Relaxed structures: amorphous AlTmO3 on GaN

The learned potential PET-MAD made the insulator by melting and quenching. DFT then relaxed each cell, the stacks only partly.

A periodic stack with two interfaces, and hydrogen caps where the channel is cut (Al23Ga120H18N120O78Tm23), relaxed in r2SCAN:
382
Lattice="9.5674 5.5237 0 -9.5674 5.5237 0 0 0 46.1418" pbc="T T T"
Ga 4.716 2.801 0.032
Ga 1.554 8.296 0.008
Ga -1.661 2.781 0.109
Ga 1.553 2.768 0.064
Ga -3.253 5.547 0.097
Ga -0.034 5.543 0.105
Ga -4.816 2.797 0.163
N -0.058 1.845 0.641
N 1.575 4.629 0.648
N 4.743 4.63 0.648
N 7.931 4.604 0.646
N -3.214 7.403 0.612
N 3.147 7.375 0.649
N 1.554 10.136 0.58
N 3.126 1.846 0.674
N -4.866 4.644 0.695
N -1.636 4.644 0.696
N -0.023 7.379 0.656
N 6.34 7.376 0.686
Ga -0.005 1.835 2.598
Ga -7.973 4.61 2.56
Ga -4.803 4.615 2.62
Ga -1.6 4.61 2.634
Ga 1.6 4.606 2.604
Ga 4.782 4.608 2.587
Ga 7.968 4.604 2.578
Ga -6.384 7.359 2.6
Ga -3.189 7.378 2.584
Ga -0.004 7.373 2.607
Ga 3.179 7.361 2.606
Ga 6.377 7.356 2.622
N 0 0 3.237
N -4.784 2.762 3.237
N -1.595 2.762 3.237
N 1.595 2.762 3.237
N 4.784 2.762 3.237
N -6.378 5.524 3.237
N -3.189 5.524 3.237
N 0 5.524 3.237
N 3.189 5.524 3.237
N 6.378 5.524 3.237
N -1.595 8.286 3.237
N 1.595 8.286 3.237
Ga 0 0 5.194
Ga -4.784 2.762 5.194
Ga -1.595 2.762 5.194
Ga 1.595 2.762 5.194
Ga 4.784 2.762 5.194
Ga -6.378 5.524 5.194
Ga -3.189 5.524 5.194
Ga 0 5.524 5.194
Ga 3.189 5.524 5.194
Ga 6.378 5.524 5.194
Ga -1.595 8.286 5.194
Ga 1.595 8.286 5.194
N -3.189 1.841 5.835
N 0 1.841 5.835
N 3.189 1.841 5.835
N -7.973 4.603 5.835
N -4.784 4.603 5.835
N -1.595 4.603 5.835
N 1.595 4.603 5.835
N 4.784 4.603 5.835
N 7.973 4.603 5.835
N -3.189 7.365 5.835
N 0 7.365 5.835
N 3.189 7.365 5.835
Ga -3.189 1.841 7.792
Ga 0 1.841 7.792
Ga 3.189 1.841 7.792
Ga -7.973 4.603 7.792
Ga -4.784 4.603 7.792
Ga -1.595 4.603 7.792
Ga 1.595 4.603 7.792
Ga 4.784 4.603 7.792
Ga 7.973 4.603 7.792
Ga -3.189 7.365 7.792
Ga 0 7.365 7.792
Ga 3.189 7.365 7.792
N 0 0 8.432
N -4.784 2.762 8.432
N -1.595 2.762 8.432
N 1.595 2.762 8.432
N 4.784 2.762 8.432
N -6.378 5.524 8.432
N -3.189 5.524 8.432
N 0 5.524 8.432
N 3.189 5.524 8.432
N 6.378 5.524 8.432
N -1.595 8.286 8.432
N 1.595 8.286 8.432
Ga 0 0 10.389
Ga -4.784 2.762 10.389
Ga -1.595 2.762 10.389
Ga 1.595 2.762 10.389
Ga 4.784 2.762 10.389
Ga -6.378 5.524 10.389
Ga -3.189 5.524 10.389
Ga 0 5.524 10.389
Ga 3.189 5.524 10.389
Ga 6.378 5.524 10.389
Ga -1.595 8.286 10.389
Ga 1.595 8.286 10.389
N -3.189 1.841 11.029
N 0 1.841 11.029
N 3.189 1.841 11.029
N -7.973 4.603 11.029
N -4.784 4.603 11.029
N -1.595 4.603 11.029
N 1.595 4.603 11.029
N 4.784 4.603 11.029
N 7.973 4.603 11.029
N -3.189 7.365 11.029
N 0 7.365 11.029
N 3.189 7.365 11.029
H -3.189 1.841 12.049
H 0 1.841 12.049
H 3.189 1.841 12.049
H -7.973 4.603 12.049
H -1.595 4.603 12.049
H 4.784 4.603 12.049
H -3.189 7.365 12.049
H 0 7.365 12.049
H 3.189 7.365 12.049
H -3.189 1.841 16.009
H 0 1.841 16.009
H 3.189 1.841 16.009
H -7.973 4.603 16.009
H -1.595 4.603 16.009
H 4.784 4.603 16.009
H -3.189 7.365 16.009
H 0 7.365 16.009
H 3.189 7.365 16.009
N -3.189 1.841 17.029
N 0 1.841 17.029
N 3.189 1.841 17.029
N -7.973 4.603 17.029
N -4.784 4.603 17.029
N -1.595 4.603 17.029
N 1.595 4.603 17.029
N 4.784 4.603 17.029
N 7.973 4.603 17.029
N -3.189 7.365 17.029
N 0 7.365 17.029
N 3.189 7.365 17.029
Ga 0 0 17.669
Ga -4.784 2.762 17.669
Ga -1.595 2.762 17.669
Ga 1.595 2.762 17.669
Ga 4.784 2.762 17.669
Ga -6.378 5.524 17.669
Ga -3.189 5.524 17.669
Ga 0 5.524 17.669
Ga 3.189 5.524 17.669
Ga 6.378 5.524 17.669
Ga -1.595 8.286 17.669
Ga 1.595 8.286 17.669
N 0 0 19.626
N -4.784 2.762 19.626
N -1.595 2.762 19.626
N 1.595 2.762 19.626
N 4.784 2.762 19.626
N -6.378 5.524 19.626
N -3.189 5.524 19.626
N 0 5.524 19.626
N 3.189 5.524 19.626
N 6.378 5.524 19.626
N -1.595 8.286 19.626
N 1.595 8.286 19.626
Ga -3.189 1.841 20.266
Ga 0 1.841 20.266
Ga 3.189 1.841 20.266
Ga -7.973 4.603 20.266
Ga -4.784 4.603 20.266
Ga -1.595 4.603 20.266
Ga 1.595 4.603 20.266
Ga 4.784 4.603 20.266
Ga 7.973 4.603 20.266
Ga -3.189 7.365 20.266
Ga 0 7.365 20.266
Ga 3.189 7.365 20.266
N -3.189 1.841 22.223
N 0 1.841 22.223
N 3.189 1.841 22.223
N -7.973 4.603 22.223
N -4.784 4.603 22.223
N -1.595 4.603 22.223
N 1.595 4.603 22.223
N 4.784 4.603 22.223
N 7.973 4.603 22.223
N -3.189 7.365 22.223
N 0 7.365 22.223
N 3.189 7.365 22.223
Ga 0 0 22.863
Ga -4.784 2.762 22.863
Ga -1.595 2.762 22.863
Ga 1.595 2.762 22.863
Ga 4.784 2.762 22.863
Ga -6.378 5.524 22.863
Ga -3.189 5.524 22.863
Ga 0 5.524 22.863
Ga 3.189 5.524 22.863
Ga 6.378 5.524 22.863
Ga -1.595 8.286 22.863
Ga 1.595 8.286 22.863
N 0 0 24.82
N -4.784 2.762 24.82
N -1.595 2.762 24.82
N 1.595 2.762 24.82
N 4.784 2.762 24.82
N -6.378 5.524 24.82
N -3.189 5.524 24.82
N 0 5.524 24.82
N 3.189 5.524 24.82
N 6.378 5.524 24.82
N -1.595 8.286 24.82
N 1.595 8.286 24.82
Ga -4.795 4.601 25.447
Ga 1.594 4.589 25.417
Ga 4.801 4.598 25.436
Ga 3.203 7.376 25.417
Ga -3.176 1.835 25.498
Ga 0.002 1.832 25.465
Ga -7.978 4.62 25.486
Ga -1.601 4.596 25.454
Ga -6.367 7.358 25.478
Ga -3.172 7.388 25.484
Ga -0.007 7.372 25.46
Ga -1.592 10.107 25.543
N 1.619 4.554 27.34
N 3.265 7.373 27.329
N 0.037 1.814 27.387
N -7.984 4.626 27.448
N -4.795 4.593 27.356
N -1.605 4.596 27.422
N 4.818 4.599 27.369
N -6.315 7.336 27.429
N 0.049 7.341 27.393
N -3.121 7.431 27.423
N -3.105 1.816 27.474
N -1.591 10.05 27.526
Ga 3.215 5.52 27.823
Ga 0.019 5.493 27.918
Ga -3.232 5.58 27.938
Ga 1.65 8.294 27.927
Ga 1.648 2.705 28.027
Ga -4.738 8.3 28.049
Ga -1.49 2.75 28.064
Ga -4.724 2.764 28.062
Ga -6.354 5.494 28.101
Ga 6.386 5.485 28.119
Ga 9.534 5.518 28.168
Ga -1.492 8.195 28.309
O 3.166 5.521 29.712
O -3.485 5.811 29.705
O 1.924 8.025 29.723
O 1.543 2.605 29.848
O 0.359 5.34 29.779
O -4.557 2.978 29.851
O 4.696 3.035 29.907
O -0.293 0.191 29.953
O -1.185 2.989 29.978
O -6.421 5.467 29.968
O 6.033 5.457 29.977
O -1.102 7.812 30.062
Al 1.741 6.383 30.225
Al 4.514 4.693 30.507
Al 0.405 3.693 30.61
Tm -2.882 4.101 30.787
Tm -4.867 6.695 31.051
Tm 3.27 9.039 31.131
Tm -8.164 6.304 31.293
Tm 7.607 6.392 31.255
Al -0.586 6.936 31.482
O 1.309 6.589 31.893
O -1.693 5.575 31.952
O 1.045 3.967 32.18
O -4.507 4.686 32.157
O 3.973 4.811 32.184
O -2.952 2.511 32.26
O 1.823 9.983 32.294
O -6.475 6.99 32.428
O -0.23 1.268 32.55
Al 2.185 5.141 32.747
O -1.074 7.692 33.043
O 7.236 5.212 33.057
O -3.926 7.296 33.09
Al -4.167 3.294 33.218
Al -2.377 6.431 33.344
O 3.73 8.186 33.277
Tm 5.509 3.984 33.657
Al 8.689 5.912 33.877
Al -5.595 6.962 33.912
Tm 2.316 9.694 34.308
O 2.471 5.609 34.389
Al -0.712 8.579 34.494
O 0.141 10.098 34.538
O 3.8 2.904 34.791
O -3.685 3.121 34.878
O -5.756 5.522 34.861
O -2.382 5.685 34.919
Tm 3.999 6.975 35.103
O -2.339 8.914 35.084
O -1.377 1.312 35.287
O 5.043 5.158 35.34
Tm -1.468 3.515 35.363
O -0.126 7.5 35.751
Tm 2.744 4.222 36.062
O 0.501 4.481 36.213
O 3.204 8.682 36.175
Tm 6.916 5.297 36.291
Tm -4.476 4.474 36.417
Tm -2.331 7.273 36.545
Al 0.621 6.219 36.701
O 2.374 6.379 37.08
O -2.327 3.965 37.172
O 5.117 6.919 37.268
O -4.071 6.358 37.431
O -3.153 9.038 37.496
Al 3.508 7.784 37.782
O -0.726 6.285 38.025
O 3.228 3.471 38.172
O -5.02 3.713 38.349
O 7.679 6.021 38.316
Al 4.984 3.547 38.486
Al -1.5 4.721 38.475
Al 6.041 6.496 38.69
Al -4.181 6.18 39.143
O 5.132 5.101 39.266
O 1.292 1.195 39.4
O -0.502 3.672 39.465
O 3.048 7.597 39.549
Tm 9.215 5.357 39.623
O 0.022 8.795 39.577
Tm 1.631 3.369 39.74
O -2.647 5.436 39.687
O -4.08 7.873 39.721
O -5.536 5.58 40.05
Tm -1.35 7.324 40.228
O 5.974 7.397 40.17
Tm -4.882 3.552 40.454
Al -7.038 6.185 40.53
Tm 4.055 5.934 40.838
Tm 1.594 8.348 40.944
Tm -1.704 2.671 40.985
O 2.317 4.828 41.176
O -7.934 4.933 41.416
Al -3.922 8.359 41.433
O -2.222 8.792 41.452
O -0.977 0.623 41.568
O 2.501 2.096 41.584
O 0.079 7.15 41.888
O 4.86 4.282 42.004
O -3.274 3.67 42.052
O 3.481 7.756 42.064
O -0.052 3.123 42.229
O -4.257 6.857 42.177
Tm 0.912 1.088 42.835
Tm 3.045 3.8 42.98
Tm 7.736 4.657 43.093
Al 0.026 7.208 43.631
Al -3.429 3.736 43.741
Al -4.889 6.526 43.705
Al -0.227 3.833 43.767
Al 3.314 7.421 43.756
O 3.209 5.707 44.247
O -6.456 5.805 44.195
O -0.103 5.533 44.313
O 6.389 5.547 44.314
O 9.418 5.51 44.271
O 1.617 7.916 44.264
O -1.235 8.271 44.28
O 4.466 2.645 44.378
O -4.84 2.807 44.425
O 1.254 2.966 44.367
O -1.804 3.226 44.413
O -3.637 5.386 44.413
Ga -6.447 5.56 46.037
Ga 3.174 5.535 46.118
Ga 6.335 5.541 46.086
Ga 9.496 5.52 46.093
Ga -1.607 8.312 46.111
